Relaxed structures from a DFT study of the reaction RuCl* → Ru* + Cl* on Ru(0001) precovered with 11.8 O per nm²

They can include metastable forms and reference structures, such as a clean host or a free molecule. Learned potentials proposed many of the starting structures, and made any amorphous part.

A slab (O12Ru64), relaxed in rev-vdW-DF2 with the first 32 atoms held:
76
Lattice="10.8425 0 0 -5.4212 9.3898 0 0 0 22.5" pbc="T T F"
Ru 0 1.565 6
Ru 2.711 1.565 6
Ru 5.421 1.565 6
Ru 8.132 1.565 6
Ru -1.355 3.912 6
Ru 1.355 3.912 6
Ru 4.066 3.912 6
Ru 6.777 3.912 6
Ru -2.711 6.26 6
Ru 0 6.26 6
Ru 2.711 6.26 6
Ru 5.421 6.26 6
Ru -4.066 8.607 6
Ru -1.355 8.607 6
Ru 1.355 8.607 6
Ru 4.066 8.607 6
Ru 1.355 0.783 8.138
Ru 4.066 0.783 8.138
Ru 6.777 0.783 8.138
Ru 9.487 0.783 8.138
Ru 0 3.13 8.138
Ru 2.711 3.13 8.138
Ru 5.421 3.13 8.138
Ru 8.132 3.13 8.138
Ru -1.355 5.477 8.138
Ru 1.355 5.477 8.138
Ru 4.066 5.477 8.138
Ru 6.777 5.477 8.138
Ru -2.711 7.825 8.138
Ru 0 7.825 8.138
Ru 2.711 7.825 8.138
Ru 5.421 7.825 8.138
Ru 0.02 6.251 10.249
Ru -0.01 1.57 10.251
Ru 2.732 1.573 10.262
Ru 5.399 1.574 10.262
Ru 8.137 1.565 10.252
Ru -1.361 3.901 10.273
Ru 1.359 3.922 10.277
Ru 4.063 3.921 10.293
Ru 6.766 3.917 10.278
Ru 2.713 6.235 10.266
Ru 5.412 6.232 10.266
Ru -2.732 6.256 10.251
Ru -4.072 8.614 10.275
Ru -1.36 8.64 10.255
Ru 1.355 8.615 10.275
Ru 4.063 8.619 10.269
Ru 1.254 0.731 12.397
Ru 6.873 0.733 12.404
Ru -0.094 3.117 12.376
Ru 8.23 3.106 12.383
Ru -1.356 5.458 12.402
Ru -2.712 7.829 12.41
Ru 0 7.826 12.409
Ru 2.679 7.9 12.435
Ru 5.452 7.903 12.433
Ru 9.481 0.737 12.537
Ru 4.064 0.753 12.469
Ru 2.689 3.11 12.486
Ru 5.438 3.111 12.487
Ru 1.341 5.493 12.466
Ru 4.066 5.508 12.508
Ru 6.788 5.498 12.465
O 2.612 1.494 13.636
O 5.516 1.495 13.64
O 1.21 3.838 13.64
O 6.925 3.841 13.631
O -2.69 6.266 13.648
O 4.065 3.911 13.708
O -0.02 6.262 13.651
O 2.695 6.359 13.673
O 5.438 6.362 13.671
O -1.355 8.579 13.655
O 0.026 0.009 13.808
O 8.101 0.007 13.812
